Relaxed surfaces of RbIn2Te4 (C2/m)

Miller indices refer to the conventional cell with roughly a = 12.3 Å, b = 7.3 Å, c = 12.6 Å, beta = 113.0°. A slab's termination, or an adsorbate's site, needn't be the most stable one. Unless it was free, the lattice is the bulk crystal's, which may come from another functional.

A (20-1) slab (8 In, 4 Rb and 16 Te atoms), relaxed in r2SCAN+rVV10:
28
Lattice="7.3187 0 0 -3.6593 11.7133 0 0 0 28.0218" pbc="T T F"
Rb 1.986 11.475 8.138
Te 3.763 3.118 8.43
Te 3.51 8.181 9.469
Te 0.062 5.549 9.976
In 1.977 3.414 10.545
In 5.506 3.422 10.58
Te 0.082 1.355 10.821
Te -0.095 10.963 10.981
In -1.991 8.932 11.443
In 1.796 8.946 11.539
Te -0.094 6.919 12.393
Te 3.718 3.88 12.697
Te 3.614 9.332 13.606
Rb 5.416 0.648 13.972
Rb 1.902 0.604 14.05
Te 0.045 3.634 14.416
Te -0.059 9.086 15.324
Te 3.754 6.047 15.628
In 1.864 4.02 16.482
In 5.65 4.034 16.579
Te 3.755 2.003 17.041
Te 3.577 11.61 17.201
In -1.847 9.543 17.442
In 1.683 9.552 17.477
Te 3.597 7.416 18.046
Te 0.149 4.785 18.553
Te -0.104 9.847 19.592
Rb 1.673 1.49 19.883

A (312) slab (20 In, 10 Rb and 40 Te atoms), relaxed in r2SCAN+rVV10 with the first 36 atoms held:
70
Lattice="12.5556 0 0 2.1304 16.2859 0 0 0 30.9488" pbc="T T F"
Rb 7.711 1.879 12.28
Te 14.218 13.257 12.425
In 9.223 5.997 12.499
Te 5.736 13.391 12.835
Te 2.55 5.377 13.032
Te 6.625 5.511 13.442
In 11.619 12.771 13.368
Rb 11.001 0.603 13.587
In 12.51 4.722 13.805
Te 3.532 9.04 14.137
Te 10.025 14.976 14.124
Te 4.661 1.31 14.284
Te 11.154 7.245 14.27
In 2.176 11.564 14.603
Rb 3.684 15.683 14.821
In 3.067 3.515 15.04
Te 8.061 10.775 14.966
Te 12.136 10.909 15.376
Te 8.95 2.895 15.573
In 5.463 10.289 15.908
Te 0.468 3.029 15.983
Rb 6.975 14.407 16.128
In 6.354 2.241 16.345
Te 9.931 6.559 16.678
Te 3.868 12.494 16.665
Te 4.997 4.764 16.811
Te 13.191 15.114 16.825
In 8.575 9.082 17.144
Rb 10.084 13.202 17.362
Te 1.905 8.294 17.507
In 9.466 1.034 17.581
Te 5.979 8.428 17.917
Te 2.793 0.414 18.114
In 11.862 7.807 18.449
Te 6.867 0.547 18.524
Rb 13.374 11.925 18.669
Te 2.997 11.143 8.331
Te 4.288 6.53 9.141
Te 11.176 12.871 9.357
Rb 13.163 5.693 9.735
In 3.142 8.933 9.992
Te 7.898 15.868 10.046
In 13.473 11.473 10.065
Te 8.744 7.588 10.291
Rb 4.32 3.22 10.86
In 6.16 7.114 11.167
Te 13.203 8.975 11.316
Te 1.353 1.203 11.41
Te 9.836 11.619 11.411
In 5.445 15.714 11.355
Te 10.831 3.782 11.748
Te 5.124 9.693 11.974
In 8.349 13.989 12.074
In 2.311 16.101 18.875
Te 3.405 4.112 18.975
Te 10.254 10.023 19.2
Te 11.249 2.186 19.538
Te 7.177 12.602 19.539
Te 7.882 4.829 19.633
In 5.215 14.377 19.594
In 2.37 6.69 19.782
Rb 4.209 10.584 20.088
Te 12.342 6.216 20.657
In 7.612 2.331 20.884
Te 2.762 14.222 20.903
In 5.387 4.871 20.957
Rb 7.922 8.111 21.214
Te 9.909 0.934 21.592
Te 4.242 7.274 21.808
Te 5.533 2.661 22.618

A (11-2) slab (12 In, 6 Rb and 24 Te atoms), relaxed in r2SCAN+rVV10 with the first 14 atoms held:
42
Lattice="7.1075 0 0 -2.487 15.3743 0 0 0 29.4404" pbc="T T F"
In -1.159 12.588 12.705
Te 4.895 9.975 12.897
Te 1.595 12.81 13.072
Rb 1.344 9.181 13.498
In 3.952 5.888 14.423
Te -2.084 14.54 14.496
Te 4.636 1.672 14.617
Te 2.476 3.421 14.823
Te -0.399 5.927 14.944
In 0.674 14.579 15.017
Rb 3.282 11.286 15.943
Te 3.031 7.658 16.369
Te -0.27 10.493 16.544
In 5.784 7.879 16.736
Te 1.149 5.667 8.073
Te 4.917 8.651 8.235
Rb 4.628 4.633 8.437
In 2.24 8.035 8.519
Te -1.566 12.909 9.832
Te 1.314 10.312 9.859
Te 3.304 14.559 9.86
In 4.098 10.428 10.226
Te 2.952 1.503 10.7
In 0.241 1.156 10.843
Rb -0.494 7.109 11.092
Te 6.344 3.552 11.677
Te 3.129 6.363 11.75
In 2.026 3.819 11.981
In 5.086 1.274 17.46
Te 1.496 14.104 17.691
Te 0.769 1.541 17.764
Rb -1.989 13.359 18.348
In -0.236 3.938 18.597
Te 4.161 3.59 18.74
In 0.527 10.04 19.215
Te 1.321 5.909 19.58
Te -0.916 7.559 19.608
Te 3.311 10.155 19.582
In 2.385 12.433 20.921
Rb 2.485 0.46 21.003
Te -0.292 11.816 21.205
Te 3.476 14.8 21.368

A (112) slab (12 In, 6 Rb and 24 Te atoms), relaxed in r2SCAN+rVV10 with the first 14 atoms held:
42
Lattice="7.1075 0 0 -3.3442 19.0455 0 0 0 26.3388" pbc="T T F"
In 5.091 9.334 11.788
Te 0.737 8.956 11.99
Rb 4.255 3.758 12.182
Te 4.631 12.153 12.302
Te 2.936 16.567 12.695
In 0.179 17.089 12.684
Te 0.698 4.316 13.006
Te 2.641 0.647 13.332
Te 4.167 7.442 13.644
In -0.183 6.92 13.655
Te 2.472 11.856 14.037
Rb 6.192 1.205 14.156
Te -0.742 15.053 14.349
In 2.011 14.675 14.551
Te 4.037 13.771 7.935
Rb 0.352 9.238 8.288
Te 0.585 17.117 8.307
In 1.603 14.654 8.748
Te 2.557 2.506 9.005
Te 6.004 5.753 9.243
Te 4.004 9.271 9.16
In -0.07 3.31 9.413
In 3.233 11.878 9.805
Rb 2.432 6.197 10.234
Te 0.524 12.576 10.19
Te -1.357 16.776 10.238
Te 5.916 0.997 10.433
In 1.548 0.56 10.734
In 1.792 4.403 15.605
Te 4.531 3.966 15.906
Te 1.353 7.233 16.101
Te -0.529 11.433 16.149
Rb -2.436 17.812 16.105
In 3.869 12.131 16.534
In 3.41 1.653 16.926
Te 1.099 18.256 17.096
Te 3.099 14.737 17.179
Te 0.783 2.457 17.334
In -1.607 9.355 17.591
Te -0.59 6.891 18.032
Rb -0.357 14.771 18.051
Te 3.066 10.238 18.404

A (111) slab (12 In, 6 Rb and 24 Te atoms), relaxed in r2SCAN+rVV10 with the first 14 atoms held:
42
Lattice="7.1075 0 0 0.4239 14.5961 0 0 0 29.6455" pbc="T T F"
In 0.607 8.297 13.017
Te 6.833 10.98 12.958
Te 3.365 7.796 13.166
Rb 3.277 11.735 13.606
Te 5.06 3.434 13.946
In 5.52 0.579 14.193
Te 1.166 0.268 14.487
Te 6.794 6.77 15.159
In 2.44 6.459 15.453
Te 2.9 3.604 15.699
Rb 5.107 9.899 16.039
Te 5.019 13.838 16.48
In 0.669 13.337 16.628
Te 1.551 10.654 16.687
Te 2.605 0.235 7.755
Rb 6.105 1.037 7.906
Te 6.692 11.666 8.281
In 4.053 12.506 8.495
Te 1.033 7.168 8.776
Te 4.576 4.036 9.458
In 2.03 4.905 9.86
Te 2.981 10.551 10.125
In 5.735 10.238 10.476
Te 6.195 7.382 10.723
Rb 1.328 13.821 10.922
In 3.662 2.465 11.584
Te 0.923 3.145 11.646
Te 4.947 14.419 11.651
Te 7.037 3.893 17.999
Te 3.437 7.215 17.994
In 4.298 4.573 18.061
Rb 7.056 7.813 18.723
Te 2.189 14.252 18.922
In 2.649 11.396 19.17
Te 5.403 11.083 19.521
In 5.93 2.133 19.785
Te 3.384 3.002 20.187
Te 7.351 14.466 20.87
In 4.331 9.128 21.15
Te 1.692 9.968 21.364
Rb 1.855 6.001 21.74
Te 5.355 6.803 21.891

A (31-4) slab (16 In, 8 Rb and 32 Te atoms), relaxed in r2SCAN+rVV10:
56
Lattice="12.5556 0 0 2.8582 15.3096 0 0 0 26.8226" pbc="T T F"
Te 3.163 8.264 8.003
Rb 1.282 4.353 8.687
Te 5.4 12.233 8.774
Te 8.972 15.082 8.751
Te 8.252 4.283 9.157
Te 11.312 6.828 9.314
In 13.281 8.574 9.272
Te 4.237 14.596 9.606
In 3.655 10.254 9.93
In 6.554 2.22 9.964
Rb 5.058 6.096 10.227
In 3.91 0.122 10.374
Te 9.519 10.837 10.421
Te 13.613 11.002 10.609
Te 3.965 2.861 10.883
In 6.916 11.497 11.139
Te 12.301 2.287 11.24
Rb 8.351 7.437 11.237
In 9.778 3.497 11.38
Te 12.038 14.672 11.389
Te 5.298 9.377 12.068
Te 2.048 6.49 12.212
In 10.057 12.801 12.316
Te 7.922 1.563 12.486
Rb 11.458 8.612 12.758
Te 7.371 13.758 12.809
In 12.749 4.465 12.935
Te 3.371 13.141 13.333
Te 10.155 5.291 13.489
In 13.333 13.967 13.887
Te 6.155 4.674 14.013
Rb 2.068 9.82 14.064
Te 2.746 1.559 14.337
In 3.469 5.631 14.507
Te 11.478 11.942 14.611
Te 8.228 9.055 14.755
Te 1.488 3.76 15.433
In 3.748 14.934 15.442
Te 10.923 0.835 15.582
Rb 5.176 10.995 15.585
In 6.61 6.935 15.683
Te 6.703 0.261 15.939
Te 12.469 7.43 16.214
In 6.758 3.001 16.449
Te 4.007 7.595 16.401
Rb 8.468 12.336 16.596
In 4.113 0.902 16.858
In 9.871 8.178 16.892
Te 9.289 3.836 17.216
Te 2.214 11.604 17.509
In 12.8 9.858 17.55
Te 5.275 14.149 17.665
Te 8.126 6.199 18.048
Te 4.554 3.35 18.072
Rb 12.244 14.079 18.135
Te 10.363 10.168 18.819

A (11-1) slab (8 In, 4 Rb and 16 Te atoms), relaxed in r2SCAN+rVV10 with the first 14 atoms held:
28
Lattice="7.1075 0 0 0.8524 12.2419 0 0 0 29.7281" pbc="T T F"
Te 6.668 8.812 12.313
In 1.036 11.241 12.902
Te 1.127 3.357 13.083
Rb 4.683 2.393 13.329
Te 3.793 11.074 13.398
In 2.181 5.84 13.921
Te 4.934 5.902 14.345
Te 7.223 12.116 15.383
In 2.868 12.177 15.807
Te 1.256 6.943 16.331
Rb 6.621 3.383 16.4
Te 3.07 2.419 16.645
In 4.013 6.777 16.826
Te 5.488 9.206 17.415
Te 1.497 3.698 8.517
In 6.306 2.535 9.46
Rb 2.635 0.681 10.195
Te 7.01 12.178 10.348
Te 4.869 4.718 10.399
In 0.537 5.007 10.842
Te 1.82 7.437 11.542
Te 3.229 10.581 18.186
In 3.66 0.769 18.886
Te 6.435 1.058 19.329
Te 5.147 5.839 19.38
Rb 1.562 5.094 19.533
In 4.999 3.241 20.268
Te 2.699 2.078 21.211

A (110) slab (8 In, 4 Rb and 16 Te atoms), relaxed in r2SCAN+rVV10 with the first 14 atoms held:
28
Lattice="7.1075 0 0 -2.9156 11.9202 0 0 0 29.3243" pbc="T T F"
In 5.52 2.365 12.259
Te 2.9 5.743 12.355
Te 1.166 2.206 12.657
Te 3.494 9.959 12.902
Rb -0.063 10.917 13.173
In 4.375 7.549 14.083
Te 0.025 7.157 14.428
Te 4.595 2.113 14.897
In 0.245 1.721 15.242
Rb 1.768 10.273 16.152
Te -1.789 11.231 16.422
Te 3.455 7.064 16.667
Te 1.72 3.527 16.969
In -0.9 6.905 17.065
Te 3.597 8.911 8.447
In 1.475 10.483 9.195
Rb 0.839 0.103 9.743
Te 4.405 1.244 9.774
Te -0.202 8.628 10.37
Te 5.137 4.874 10.993
In 2.527 8.151 10.951
Te -0.517 4.396 18.331
In 2.094 1.119 18.373
Te 4.823 0.642 18.954
Te 0.216 8.026 19.55
Rb 3.782 9.167 19.581
In 0.23 10.707 20.129
Te 1.023 0.359 20.877

A (10-1) slab (8 In, 4 Rb and 16 Te atoms), relaxed in r2SCAN+rVV10:
28
Lattice="7.3187 0 0 0 13.7474 0 0 0 26.137" pbc="T T F"
Te 3.659 0.547 8.376
Te 0 10.983 8.724
Te 0 6.443 9.556
In 1.775 12.799 9.826
In 5.544 12.799 9.826
Te 3.659 9.269 10.069
Rb 1.879 3.325 10.355
Rb 5.44 3.325 10.355
Te 0 0.575 11.38
In 1.787 7.56 11.412
In 5.532 7.56 11.412
Te 3.659 11.572 11.701
Te 3.659 5.704 12.459
Te 3.659 1.018 12.888
Te 0 8.684 13.249
Te 0 3.998 13.678
Te 0 11.877 14.436
In 1.873 2.142 14.725
In 5.446 2.142 14.725
Te 3.659 9.127 14.757
Rb 1.78 6.377 15.781
Rb 5.539 6.377 15.781
Te 0 0.433 16.067
In 1.885 10.65 16.311
In 5.434 10.65 16.311
Te 3.659 3.259 16.581
Te 3.659 12.467 17.413
Te 0 9.155 17.761

A (11-3) slab (12 In, 6 Rb and 24 Te atoms), relaxed in r2SCAN+rVV10 with the first 14 atoms held:
42
Lattice="7.1075 0 0 1.281 20.04 0 0 0 25.3586" pbc="T T F"
In 7.291 3.365 11.598
Rb 6.621 8.97 11.793
In 5.949 14.571 11.987
Te 2.941 3.527 12.095
Te 1.595 14.873 12.29
Te 5.816 1.063 12.572
Te 3.07 8.341 12.565
Te 4.895 12.078 12.793
Te 2.149 19.356 12.787
Te 6.37 5.546 13.068
Te 5.024 16.892 13.264
In 2.016 5.848 13.372
Rb 1.344 11.449 13.565
In 7.781 17.054 13.761
Rb 2.717 3.641 7.804
Te 4.954 9.752 8.56
Te 3.265 15.806 8.748
Te 6.409 3.176 8.882
Te 1.175 6.796 8.922
In 2.27 9.215 8.937
Te 5.516 14.226 9.126
Te 7.54 18.177 9.128
In 4.824 17.968 9.161
Te 2.603 0.473 9.374
In 5.385 0.72 9.745
Te 1.31 11.701 9.739
Rb 4.721 6.265 9.943
In 4.088 11.917 10.097
In 3.877 8.502 15.262
Rb 3.243 14.154 15.416
Te 6.654 8.718 15.62
In 2.58 19.699 15.614
Te 5.362 19.946 15.985
Te 0.425 2.242 16.23
In 3.141 2.451 16.197
Te 2.448 6.193 16.233
In 5.694 11.204 16.421
Te 6.79 13.623 16.437
Te 1.556 17.243 16.476
Te 4.7 4.613 16.611
Te 3.011 10.667 16.799
Rb 5.247 16.778 17.555

A (311) slab (16 In, 8 Rb and 32 Te atoms), relaxed in r2SCAN+rVV10 with the first 22 atoms held:
56
Lattice="12.5556 0 0 -4.0261 14.0362 0 0 0 28.9966" pbc="T T F"
Te -0.42 10.941 12.202
Rb 11.001 0.481 12.308
In 5.463 10.428 12.838
Te 4.661 1.303 12.866
In 3.067 3.609 13.21
Te 3.868 12.733 13.182
Rb -2.472 13.555 13.74
Te 8.95 3.095 13.846
Te 0.468 3.301 14.225
Te 9.931 6.899 14.27
In 8.575 9.464 14.272
In 6.354 2.591 14.725
Te 4.997 5.157 14.726
Te 1.905 8.755 14.771
Te 5.979 8.96 15.15
Rb 0.819 12.537 15.256
In -0.694 8.447 15.786
Te 7.034 13.359 15.814
Te -2.288 10.753 16.131
In 9.466 1.628 16.159
Rb 3.927 11.575 16.688
Te 2.793 1.115 16.795
Te 9.223 7.586 8.145
Rb 3.497 2.582 8.505
Te 4.95 9.49 8.865
Te 1.728 12.986 9.038
Te 10.843 3.333 9.794
In 7.205 8.222 9.886
Te 1.203 0.496 10.059
In 9.464 5.733 10.189
In -0.715 12.969 10.353
Rb 7.493 1.951 10.701
Te 2.593 5.054 10.879
Te 3.602 8.941 11.197
In 2.188 11.438 11.34
Te 6.936 5.879 11.431
In 0.006 4.445 11.71
Te 8.038 10.539 11.689
Te -1.175 7.091 11.931
Te 3.548 4.964 17.065
Te 6.89 1.517 17.308
In 2.367 7.61 17.286
Te 7.993 6.176 17.565
In 0.185 0.618 17.656
Te 11.327 3.115 17.799
Te -0.22 7.002 18.117
Rb 7.435 10.104 18.296
In -0.939 13.123 18.643
In 5.465 6.323 18.807
Te 1.17 11.56 18.937
In 7.724 3.834 19.111
Te 4.086 8.723 19.202
Te -3.381 13.106 19.958
Te 9.979 2.566 20.131
Rb -1.124 9.474 20.492
Te 5.706 4.469 20.851
